Relaxed structures: amorphous Zr76Si15Sr9 oxide

A learned potential made each cell by melting and quenching, and DFT then relaxed it at 0 K.

A cell of the glass, with its volume free (O65Si5Sr3Zr26), relaxed in r2SCAN+rVV10:
99
Lattice="10.7419 0 0 0 10.7419 0 0 0 10.7419" pbc="T T T"
O 3.899 0.442 0.026
O 9.947 3.645 0.112
O 2.437 5.904 0.081
Si 8.942 7.118 0.157
O 10.372 6.476 0.611
Zr 10.61 1.908 0.859
Zr 6.002 7.046 0.872
Zr 2.652 7.753 1.037
O 6.221 9.108 1.035
Sr 7.712 3.783 1.339
O 10.53 10.264 1.282
Sr 8.138 10.448 1.366
O 8.105 7.232 1.558
Zr 3.113 0.839 1.811
O 5.87 5.294 2.015
O 2.436 9.683 2.062
O 4.329 7.541 2.201
O 9.166 1.954 2.325
O 1.227 1.673 2.414
O 3.487 2.848 2.389
O 0.459 4.555 2.435
O 1.155 7.436 2.509
Zr 9.972 6.313 2.808
O 4.872 0.185 2.935
O 6.099 2.639 2.954
Zr 0.527 9.505 3.041
Zr 4.757 4.276 3.231
O 9.551 8.38 3.321
O 2.914 5.198 3.44
Zr 1.712 3.407 3.519
O 8.45 5.175 3.493
Si 5.945 1.201 3.684
O 7.394 0.435 3.815
Zr 4.849 8.735 3.92
O 6.74 8.358 4.025
O 10.032 10.632 4.339
Zr 9.253 1.802 4.373
Zr 2.025 6.919 4.37
O 1.683 8.908 4.618
O 2.526 1.241 4.698
O 0.002 6.433 4.709
Zr 8.357 9.264 4.806
O 0.118 3.097 4.85
O 5.594 4.967 5.01
O 3.958 7.186 5
O 5.301 1.518 5.185
O 7.83 2.936 5.196
Zr 7.612 4.838 5.227
O 3.487 3.473 5.288
O 4.649 9.801 5.541
Si 3.693 1.868 5.612
O 1.916 5.666 6.062
O 9.326 8.196 6.215
Zr 3.9 5.404 6.296
Sr 1.032 10.584 6.313
O 7.783 10.509 6.439
O 9.802 1.48 6.488
O 9.179 5.005 6.538
Zr 10.685 6.657 6.836
Zr 5.719 10.658 6.929
Zr 10.669 3.31 6.954
O 6.588 8.283 6.957
O 3.808 1.338 7.151
O 6.589 5.703 7.513
O 1.36 7.928 7.451
O 1.342 2.248 7.779
O 4.302 7.082 7.757
O 6.52 1.729 8.015
O 3.571 4.525 8.011
Si 5.917 7.178 7.974
Zr 8.616 1.049 8.148
Zr 8.341 8.678 8.113
O 9.908 10.07 8.158
O 9.072 3.069 8.258
O 0.296 5.003 8.377
O 9.203 6.817 8.353
O 4.552 9.833 8.353
Zr 8.218 4.91 8.579
Zr 2.898 8.557 8.639
O 1.945 10.379 8.564
O 7.204 10.237 8.888
Zr 2.703 1.553 9.088
O 6.529 7.783 9.379
Si 6.132 2.289 9.513
O 4.532 2.621 9.608
O 6.929 3.666 9.723
Zr 3.805 4.561 9.914
Zr 0.217 10.017 9.953
O 9.477 0.939 10.107
O 1.469 8.429 10.216
O 9.138 8.595 10.228
Zr 5.518 10.001 10.189
O 2.036 3.353 10.269
O 5.187 5.822 10.286
Zr 0.662 4.892 10.355
O 8.069 5.832 10.366
O 4.058 8.341 10.399
O 1.408 0.892 10.632
O 6.489 1.203 10.674

A cell of the glass, with its volume free (O65Si5Sr3Zr26), relaxed in r2SCAN+rVV10:
99
Lattice="10.8141 0 0 0 10.8141 0 0 0 10.8141" pbc="T T T"
O 2.894 4.256 0.258
O 0.331 5.421 0.403
Zr 9.719 6.795 0.595
O 7.536 10.301 0.605
O 3.709 6.911 0.754
Zr 6.831 1.388 0.989
O 0.135 2.982 1
O 7.591 7.396 1.045
O 1.968 0.249 1.106
Zr 0.165 10.087 1.075
O 6.699 3.487 1.207
O 3.66 9.152 1.347
Zr 6.939 5.422 1.647
O 4.564 0.904 1.684
Zr 1.55 4.472 1.711
Si 3.342 10.639 1.896
O 8.995 5.477 2.05
O 9.753 8.44 2.029
O 9.805 0.538 2.117
Si 4.386 7.601 2.171
Zr 7.552 9.154 2.216
O 5.692 8.584 2.512
O 1.998 2.663 2.629
O 5.22 6.139 2.591
Zr 10.645 2.183 2.916
O 6.785 0.566 2.985
O 0.933 9.413 2.986
O 0.784 6.882 3.189
O 3.29 7.68 3.406
O 0.169 4.194 3.535
O 2.684 5.14 3.495
Si 10.598 8.21 3.543
O 3.257 10.702 3.51
O 4.548 3.204 3.575
Zr 4.9 1.337 3.847
O 7.156 4.948 3.769
O 8.898 2.58 3.955
Zr 9.196 5.091 4.039
Si 2.209 6.635 3.959
O 8.474 9.613 4.061
O 9.36 7.169 4.289
Zr 5.162 5.047 4.542
Zr 8.044 0.737 4.631
O 0.778 1.406 4.636
Zr 2.388 3.176 4.589
Zr 1.624 10.253 4.818
O 0.001 8.93 5.067
O 6.433 1.801 5.236
O 3.459 1.597 5.347
O 1.993 6.679 5.566
O 4.785 6.669 5.608
O 3.649 4.14 5.863
O 2.951 9.288 5.938
Zr 8.819 8.512 5.978
O 9.146 4.856 6.109
O 7.197 10.087 6.085
O 1.054 3.609 6.212
O 6.096 4.235 6.17
O 9.144 1.578 6.4
Zr 7.775 3.269 6.471
O 1.185 0.064 6.884
Zr 0.317 1.855 6.929
Zr 3.633 7.517 6.919
Zr 4.654 2.667 7.046
O 4.976 0.521 7.06
Zr 1.059 5.471 7.069
O 10.509 7.094 7.206
O 7.758 7.282 7.197
O 5.024 8.906 7.321
Si 6.074 10.139 7.279
O 9.571 9.639 7.421
Zr 3.123 10.597 7.677
O 6.613 2.338 7.886
O 2.926 1.82 7.977
O 2.683 5.81 8.095
Zr 8.967 5.968 8.14
O 8.218 4.041 8.334
O 2.03 8.64 8.316
O 10.751 4.923 8.621
Zr 0.011 8.775 8.694
O 6.77 10.123 8.697
Sr 8.608 0.645 8.843
O 10.649 2.262 8.786
O 4.683 3.842 8.813
O 4.233 7.397 9.134
O 9.326 7.589 9.541
Sr 6.641 8.029 9.63
O 3.462 10.327 9.648
Zr 6.658 3.557 9.709
Zr 3.967 5.453 9.851
O 10.478 10.346 9.962
Zr 9.984 3.659 10.161
O 5.727 1.796 10.274
O 8.597 5.281 10.323
Zr 2.905 8.496 10.285
Sr 3.283 1.928 10.418
O 5.926 5.45 10.431
O 8.352 2.373 10.53
O 0.896 8.243 10.808

A cell of the glass, with its volume free (O65Si5Sr3Zr26), relaxed in r2SCAN+rVV10:
99
Lattice="10.7545 0 0 0 10.7545 0 0 0 10.7545" pbc="T T T"
Zr 9.819 10.499 0.015
O 7.518 6.87 0.3
O 8.03 0.643 0.564
Zr 9.671 7.094 0.569
O 4.169 4.446 0.674
O 5.661 8.839 0.731
O 9.456 4.885 0.802
Si 4.081 8.397 0.932
O 0.901 0.003 0.974
O 2.916 1.647 1.4
Zr 0.709 4.514 1.421
O 0.639 6.565 1.413
O 7.858 3.103 1.549
O 5.602 0.565 1.647
O 3.262 9.656 1.591
O 9.621 9.13 1.721
O 4.313 7.037 1.79
Si 1.39 1.263 1.913
O 0.354 2.462 1.961
Zr 6.562 7.429 2.138
O 6.344 5.377 2.384
Zr 7.271 1.448 2.53
Zr 4.418 4.729 2.599
O 8.527 6.821 2.716
O 2.303 4.782 2.763
O 5.091 2.743 2.891
Zr 8.252 4.686 2.898
Zr 4.041 0.788 3.018
O 7.245 9.315 3.024
O 9.022 0.557 3.108
Si 8.854 9.679 3.098
O 1.738 0.676 3.374
O 10.279 4.477 3.371
Sr 1.632 8.911 3.452
O 7.623 2.966 4
O 0.102 7.198 4.011
O 5.733 7.492 4.111
O 6.103 0.65 4.222
Zr 1.059 5.464 4.375
O 3.92 9.918 4.37
O 9.38 9.19 4.518
Sr 10.659 2.091 4.649
O 3.717 1.794 4.808
O 5.095 4.555 4.762
O 2.582 6.904 4.766
O 7.756 5.662 4.913
Zr 5.806 2.592 5.003
Zr 9.218 7.189 5.032
Zr 5.818 9.349 4.973
O 1.68 3.787 5.26
Zr 6.005 6.096 5.798
O 1.469 10.056 5.805
O 10.362 5.654 5.977
Zr 3.227 0.332 6.205
Si 3.134 6.963 6.263
O 7.165 8.1 6.266
O 4.478 7.896 6.38
O 7.288 2.167 6.559
Zr 3.022 3.595 6.695
O 3.731 5.549 6.735
O 5.096 10.301 6.725
O 4.777 2.413 6.821
O 9.99 8.053 6.967
O 2.025 1.814 7.113
O 9.994 2.04 7.144
O 8.644 10.607 7.318
Si 8.5 1.464 7.416
O 6.369 4.898 7.44
O 1.987 7.359 7.365
Zr 0.92 9.107 7.426
O 1.369 4.401 7.898
Zr 10.339 5.714 8.015
Zr 8.26 8.743 7.955
O 2.811 9.845 8.017
Zr 6.074 3.012 8.284
O 8.359 6.599 8.347
Zr 4.692 8.934 8.354
Zr 0.692 2.6 8.662
O 3.995 3.763 8.74
O 7.825 1.842 8.886
O 5.12 7.014 8.902
O 6.583 9.466 8.925
O 9.754 4.04 8.964
O 0.553 9.979 9.252
Zr 6.765 6.022 9.368
Sr 2.776 5.923 9.523
O 2.216 1.484 9.629
O 0.12 6.766 9.594
O 4.359 10.461 9.785
O 6.975 4.122 9.879
O 9.066 8.857 9.911
O 5.463 1.933 9.991
O 10.172 1.688 10.071
Zr 2.38 10.318 10.195
O 3.226 8.244 10.273
Zr 6.183 0.04 10.536
Zr 3.64 2.801 10.458
Zr 8.674 3.093 10.452
O 1.611 3.844 10.509

A cell of the glass, with its volume free (O65Si5Sr3Zr26), relaxed in r2SCAN+rVV10:
99
Lattice="10.8686 0 0 0 10.8686 0 0 0 10.8686" pbc="T T T"
Zr 1.733 9.651 0.007
O 7.098 0.02 0.096
O 7.834 8.342 0.428
Zr 9.082 10.069 0.391
O 1.214 3.181 0.498
Zr 2.897 1.922 0.567
Zr 6.585 6.65 0.81
O 3.413 10.645 0.837
O 5.104 8.008 0.944
O 3.078 6.007 1.031
Zr 9.577 7.034 0.973
O 0.246 10.622 1.101
Zr 6.954 1.497 1.465
Zr 1.488 4.973 1.537
O 4.899 1.772 1.61
O 1.909 8.388 1.621
O 8.834 0.768 1.972
O 3.089 3.547 2.105
O 8.007 6.234 2.177
O 9.869 8.743 2.174
Zr 3.779 7.437 2.318
O 6.935 3.299 2.42
O 10.746 6.22 2.387
O 5.443 5.807 2.524
O 2.068 1.008 2.732
Zr 4.051 0.17 2.861
Zr 5.035 3.706 2.883
Zr 10.516 0.212 3.022
O 6.347 0.029 3.126
O 0.686 3.986 3.107
Sr 9.152 4.152 3.209
Zr 0.59 7.942 3.26
O 3.775 9.235 3.365
O 2.139 6.535 3.6
Zr 1.879 2.683 3.878
O 4.11 2.052 4.023
O 6.915 8.406 4.053
O 0.595 9.772 4.243
O 10.804 1.781 4.29
Zr 6.478 6.509 4.35
Si 7.192 10.014 4.262
O 8.825 10.257 4.424
O 4.395 6.852 4.509
O 3.201 4.414 4.672
O 5.765 4.198 4.874
Si 3.049 6.032 4.87
O 10.568 7.452 5.034
O 8.216 5.574 5.066
O 8.546 2.941 5.322
O 6.521 10.406 5.707
Zr 4.279 2.827 5.898
O 10.859 4.411 5.935
O 2.008 2.536 5.964
Zr 10.353 9.433 5.991
Zr 10.148 2.348 6.275
O 2.398 6.313 6.33
O 6.174 2.102 6.35
Zr 7.247 4.024 6.423
Zr 9.771 6.111 6.355
O 6.203 6.443 6.431
O 4.127 0.765 6.465
Si 5.724 0.539 6.679
O 10.371 0.418 6.801
O 1.286 9.158 6.879
O 9.28 8.043 7.137
O 4.601 8.574 7.119
Zr 1.653 4.388 7.228
O 3.627 3.911 7.441
Si 5.48 7.283 7.601
Sr 1.993 0.613 7.665
O 8.467 5.238 7.714
Zr 2.734 8.141 7.793
O 8.524 2.592 7.957
O 0.504 2.86 8.081
O 0.281 6.023 8.069
O 6.081 0.268 8.222
O 6.133 4.067 8.204
O 4.285 6.514 8.446
O 6.527 7.734 8.767
Zr 8.533 7.969 9.01
Zr 7.757 1.054 9.107
O 2.952 9.695 9.105
O 8.367 9.89 9.07
O 2.191 4.967 9.228
Zr 4.45 4.559 9.274
Si 1.094 6.16 9.494
Zr 7.828 4.3 9.565
O 1.801 7.606 9.584
Zr 10.836 2.42 9.991
O 3.897 2.81 10.042
Sr 5.262 9.625 9.992
O 1.584 0.924 10.102
O 9.586 0.88 10.089
O 8.358 6.201 10.286
O 10.218 8.479 10.343
O 7.126 2.472 10.428
O 9.456 3.706 10.576
O 6.011 5.042 10.585
O 0.274 5.861 10.837

A cell of the glass, with its volume free (O67Si6Sr3Zr26), relaxed in r2SCAN+rVV10:
102
Lattice="11.1259 0 0 0 11.1259 0 0 0 11.1259" pbc="T T T"
O 1.155 9.884 0.273
O 9.585 10.049 0.71
O 3.644 7.012 0.762
O 3.414 3.676 0.877
O 1.065 1.728 1.025
O 9.076 2.713 0.977
Si 0.022 5.307 1.131
Zr 2.42 0.073 1.235
O 6.475 3.741 1.165
O 0.813 6.748 1.335
O 6.028 9.645 1.341
Zr 7.595 5.457 1.656
O 9.685 5.801 1.654
O 5.998 6.556 1.799
O 2.899 9.208 1.91
O 4.309 0.69 1.955
Zr 4.862 2.744 1.967
Zr 4.828 8.063 2.051
O 0.684 4.227 2.161
Si 9.575 10.525 2.278
Sr 2.878 5.386 2.404
O 8.017 10.991 2.543
O 10.232 0.834 2.643
Zr 8.487 2.154 2.819
Zr 0.694 2.212 2.993
Zr 10.334 7.344 2.97
Zr 5.902 10.912 3.037
O 6.416 1.768 3.059
O 8.232 7.288 3.052
O 1.579 0.083 3.2
O 10.224 9.344 3.153
O 7.843 4.184 3.263
O 2.751 2.671 3.442
O 4.971 4.152 3.509
O 10.107 3.023 3.792
O 3.803 7.412 3.776
Zr 2.223 9.409 3.868
O 1.086 7.626 3.99
O 6.244 8.832 3.972
O 4.123 10.206 4.008
Si 7.267 7.614 4.335
O 10.183 6.176 4.577
O 6.304 6.316 4.632
Zr 6.522 4.207 4.793
O 2.503 4.857 4.879
O 8.275 1.829 5.045
Si 2.523 3.186 4.979
O 6.19 0.038 5.209
O 0.969 2.636 5.213
Zr 0.908 6.117 5.432
Zr 4.247 6.444 5.512
O 8.162 7.763 5.687
Zr 9.954 3.119 5.823
Si 7.019 1.256 5.918
O 2.574 9.481 5.95
Zr 4.713 9.812 5.936
O 6.045 2.553 6.003
O 8.376 4.529 6.064
O 3.317 2.658 6.242
O 5.144 4.917 6.332
Zr 9.193 6.322 6.632
O 2.496 6.79 6.55
O 10.982 4.78 6.682
O 5.015 7.96 6.687
O 11.122 7.375 6.886
O 10.154 1.662 7.145
O 7.389 0.731 7.377
Sr 1.528 1.244 7.571
Zr 4.853 3.374 7.64
Zr 1.562 8.414 7.657
O 4.476 10.278 7.857
O 0.799 10.149 8.192
O 8.676 6.478 8.529
O 4.122 1.681 8.558
Zr 8.914 0.869 8.663
O 6.44 3.418 8.804
Sr 1.245 5.277 8.798
Zr 4.904 8.292 8.836
O 3.544 4.303 8.893
O 2.976 7.584 8.988
O 8.961 9.98 9.25
O 6.141 6.823 9.262
O 9.083 2.719 9.512
O 1.285 2.873 9.458
O 0.634 7.945 9.633
O 6.206 9.652 9.597
Zr 4.851 0.203 9.773
O 10.729 0.736 9.829
Si 7.664 6.562 9.8
Zr 10.85 9.796 9.949
Zr 3.201 2.821 10.231
O 7.393 0.756 10.321
O 3.862 9.471 10.43
O 2.99 0.752 10.54
Zr 7.198 2.933 10.532
Zr 10.761 2.556 10.725
O 7.766 5.19 10.698
O 11.102 4.688 10.784
O 8.012 7.787 10.843
O 5.222 2.024 10.926
Zr 2.328 8.203 11.004
Zr 7.63 9.79 10.977

A cell of the glass, with its volume free (O65Si5Sr3Zr26), relaxed in r2SCAN+rVV10:
99
Lattice="10.7847 0 0 0 10.7847 0 0 0 10.7847" pbc="T T T"
Si 7.096 4.349 0.104
O 0.754 1.391 0.173
Zr 10.298 8.81 0.231
O 6.254 2.962 0.336
Zr 5.484 9.121 0.344
O 4.687 5.583 0.402
O 1.598 7.843 0.439
O 3.483 9.682 0.753
O 5.899 0.405 1.042
Zr 0.854 5.833 1.028
O 8.757 9.77 1.112
O 2.954 1.323 1.464
O 7.162 5.255 1.491
Si 2.205 8.991 1.459
O 0.865 9.941 1.453
O 6.102 7.803 1.603
O 9.674 2.196 1.663
Zr 8.084 0.9 1.899
O 9.847 7.453 1.902
Zr 0.726 1.262 2.192
O 10.299 4.955 2.204
O 2.351 5.404 2.227
Zr 5.226 6.052 2.194
Zr 4.738 1.717 2.358
O 4.925 3.927 2.854
Zr 8.589 5.912 2.887
O 2.301 8.415 2.939
O 1.172 3.05 3.035
Zr 9.06 9.045 3.089
O 9.744 0.337 3.222
O 6.746 1.9 3.188
O 7.389 10.155 3.265
O 8.467 3.889 3.616
O 4.73 0.111 3.651
Zr 2.923 4.089 3.759
O 4.281 7.008 3.772
O 1.381 0.438 3.988
O 3.509 2.182 3.961
O 8.114 7.593 3.969
Zr 10.481 3.921 4.098
O 6.612 5.735 4.075
Zr 6.595 3.722 4.326
Si 3.021 7.852 4.308
O 10.014 5.838 4.599
O 10.284 8.993 4.797
Zr 6.382 0.116 4.911
Zr 3.134 0.438 5.093
O 1.974 6.877 5.139
Zr 10.473 0.176 5.211
O 4.017 4.698 5.337
O 3.35 9.116 5.26
O 1.386 4.161 5.392
O 10.251 2.338 5.497
O 8.238 0.596 5.708
O 6.144 2.32 5.721
Zr 6.96 7.075 5.773
Zr 10.722 7.254 5.887
O 6.58 9.068 5.896
O 7.874 4.19 6.191
O 1.461 0.107 6.441
O 4.801 0.376 6.382
O 2.927 2.18 6.515
Zr 2.687 5.243 6.707
O 8.754 7.258 6.746
Zr 8.324 2.393 6.793
Zr 0.928 2.343 7.054
O 10.127 0.338 7.3
Zr 4.762 2.351 7.328
O 0.663 6.191 7.441
O 5.9 6.77 7.392
O 0.476 8.714 7.372
Sr 4.548 9.042 7.563
O 3.181 6.913 7.804
Sr 8.372 9.525 7.816
O 4.245 4.302 7.973
Si 0.768 10.327 8.036
O 1.612 3.938 8.108
O 6.837 2.098 8.177
O 9.797 2.924 8.188
Sr 9.074 5.428 8.479
O 1.27 1.15 8.642
Zr 1.518 7.547 8.837
O 2.186 9.658 8.861
O 4.436 1.142 9.07
Zr 4.83 5.977 9.187
O 10.497 9.866 9.395
O 6.547 9.957 9.502
O 6.722 5.237 9.566
Si 1.963 4.128 9.695
O 4.717 7.933 9.759
Zr 6.379 1.19 9.921
O 2.344 5.697 9.929
O 10.46 7.032 9.941
Zr 2.655 0.928 10.225
O 2.913 2.95 10.158
Zr 9.907 2.455 10.325
O 8.339 1.184 10.511
O 8.657 4.028 10.547
O 0.548 4.128 10.551
